Relaxed structures from a DFT study of a free-standing (001) film of 2 cation layers cut from β (C2/m) Ga2O3; indexed on a 12.2 × 3.0 × 5.8 Å cell, bare

They can include metastable forms, forms that only their symmetry keeps from distorting, and reference structures, such as a clean host or a free molecule. Many lattices were held, and may come from another functional. Learned potentials proposed many of the starting structures, and made any amorphous part.

A film (4 Ga and 6 O atoms), relaxed in r2SCAN+rVV10:
10
Lattice="3.0421 0 0 1.521 6.1232 0 0 0 18.6" pbc="T T F"
O 1.518 3.102 6.999
O 3.038 0.333 7.347
Ga 1.517 1.425 7.649
Ga 1.517 4.607 7.979
O 3.038 4.699 9.054
O 1.517 1.625 9.546
Ga 3.038 1.718 10.621
Ga 3.036 4.9 10.951
O 1.516 5.992 11.253
O 3.042 3.223 11.601
